Relaxed structures from a DFT study of the aqueous cleavage of the Si-Ge bond of SiH2(GeH3)-GeH3 (a cluster model of SiGe) by NH2O⁻; 3 further explicit waters

They can include metastable forms and fragments. Learned potentials proposed many of the starting structures.

The reactants' complex (2 Ge, 16 H, 1 N, 4 O and 1 Si atoms, charge -1, singlet), relaxed in B3LYP-D4 in a continuum of water:
24
pbc="F F F"
Ge -0.382 1.564 2.359
Si 0.465 2.052 0.186
Ge 2.33 0.682 -0.386
O -0.714 -0.533 -0.248
N -0.344 -1.744 0.411
O -0.383 -0.718 -2.78
O -3.165 0.013 0.291
O 0.722 -3.154 -1.662
H -0.169 0.091 2.761
H -1.895 1.868 2.466
H 0.325 2.431 3.429
H 0.975 3.461 0.248
H -0.588 2.071 -0.857
H 2.384 -0.606 0.458
H 3.661 1.436 -0.139
H 2.317 0.277 -1.876
H -1.186 -2.121 0.863
H 0.274 -1.485 1.189
H -0.506 -0.638 -1.756
H 0.376 -0.151 -2.979
H -2.177 -0.179 0.095
H -3.155 0.599 1.062
H 0.367 -2.737 -0.814
H 0.464 -2.48 -2.32

The products' complex (2 Ge, 16 H, 1 N, 4 O and 1 Si atoms, charge -1, singlet), relaxed in B3LYP-D4 in a continuum of water:
24
pbc="F F F"
Ge -2.106 -1.509 0.447
Si -0.738 -0.207 1.958
Ge 1.244 -1.425 -2.242
O 0.099 0.726 0.574
N -0.677 1.654 -0.165
O 2.715 1.129 0.273
O -1.317 -1.093 3.399
O 1.35 2.946 -1.541
H -2.14 -1.087 -1.049
H -1.661 -2.998 0.432
H -3.597 -1.562 0.889
H 0.649 -0.673 2.257
H -1.354 1.099 2.387
H 2.691 -0.908 -2.143
H 0.848 -2.1 -0.92
H 1.157 -2.453 -3.387
H 1.742 0.937 0.404
H -1.221 2.206 0.513
H 0.535 2.551 -1.116
H 3.045 0.379 -0.244
H 0.3 -0.251 -2.539
H -2.255 -0.952 3.593
H 2.063 2.469 -1.074
H -1.369 1.12 -0.706

An intermediate (2 Ge, 16 H, 1 N, 4 O and 1 Si atoms, charge -1, singlet), relaxed in B3LYP-D4 in a continuum of water:
24
pbc="F F F"
Ge -1.887 0.015 1.329
Si 0.341 -0.879 1.308
Ge -0.114 -2.158 3.486
O 0.83 -0.083 -0.306
N 1.017 1.327 -0.299
O 2.127 2.049 -2.687
O -0.876 -0.717 -2.282
O 0.249 0.808 -4.346
H -2.914 -1.129 1.143
H -2.205 1.059 0.222
H -2.242 0.688 2.678
H 1.4 -0.094 2.02
H 0.592 -2.178 0.615
H 1.073 -3.073 3.967
H -1.308 -3.182 3.517
H -0.396 -1.321 4.786
H 1.616 1.55 0.507
H 0.109 1.767 -0.099
H 1.719 1.829 -1.79
H 2.114 3.017 -2.737
H -1.727 -0.358 -1.99
H -0.242 -0.485 -1.547
H 0.929 1.292 -3.823
H -0.205 0.256 -3.67

An intermediate (2 Ge, 16 H, 1 N, 4 O and 1 Si atoms, charge -1, singlet), relaxed in B3LYP-D4 in a continuum of water:
24
pbc="F F F"
Ge 1.747 -0.325 0.655
Si 0.231 1.433 0.092
Ge 1.221 0.634 -2.994
O -0.11 2.306 1.521
N -0.74 1.532 2.553
O -2.795 -1.63 -0.026
O -0.784 -1.94 -1.96
O -1.442 -1.174 2.371
H 1.963 -0.364 2.191
H 1.238 -1.717 0.235
H 3.133 -0.104 0.015
H -1.066 0.956 -0.436
H 0.817 2.529 -0.709
H 0.617 1.9 -3.761
H 2.672 1.264 -2.783
H 1.6 -0.177 -4.322
H -0.622 -1.69 2.395
H -1.606 2.036 2.772
H -2.308 -1.469 0.814
H -0.161 -2.58 -1.581
H -0.138 1.644 3.376
H -0.23 -1.133 -2.11
H -2.09 -1.71 -0.706
H -1.147 -0.223 2.398

An intermediate (2 Ge, 16 H, 1 N, 4 O and 1 Si atoms, charge -1, singlet), relaxed in B3LYP-D4 in a continuum of water:
24
pbc="F F F"
Ge -1.391 -0.776 -1.905
Si 0.751 -0.844 -0.848
Ge 1.657 0.571 -2.987
O -1.212 1.968 1.78
N 0.081 1.988 2.387
O 1.214 -0.538 3.015
O 0.294 -1.722 0.657
O -1.929 -0.648 1.766
H -1.886 0.685 -2.035
H -1.336 -1.343 -3.345
H -2.525 -1.552 -1.175
H 1.186 0.344 -0.072
H 1.739 -1.859 -1.307
H 1.061 1.99 -3.368
H 1.694 -0.073 -4.434
H 3.185 0.981 -2.869
H 0.011 2.646 3.169
H 0.703 2.43 1.704
H 0.808 0.35 2.839
H 0.968 -1.057 2.218
H -1.479 1.012 1.777
H 0.18 -2.679 0.552
H -2.637 -0.776 1.116
H -1.139 -1.099 1.364

A reactant or product on its own (1 Ge, 7 H, 1 N, 1 O and 1 Si atoms, singlet), relaxed in B3LYP-D4 in a continuum of water:
11
pbc="F F F"
N 0.999 1.045 1.383
O 1.347 0.959 -0.02
Si -0.027 0.62 -0.932
Ge -1.02 -1.463 -0.306
H 1.624 0.376 1.843
H 1.324 1.973 1.671
H 0.495 0.584 -2.32
H -1.004 1.731 -0.795
H 0.063 -2.55 -0.15
H -2.01 -1.921 -1.397
H -1.791 -1.353 1.024
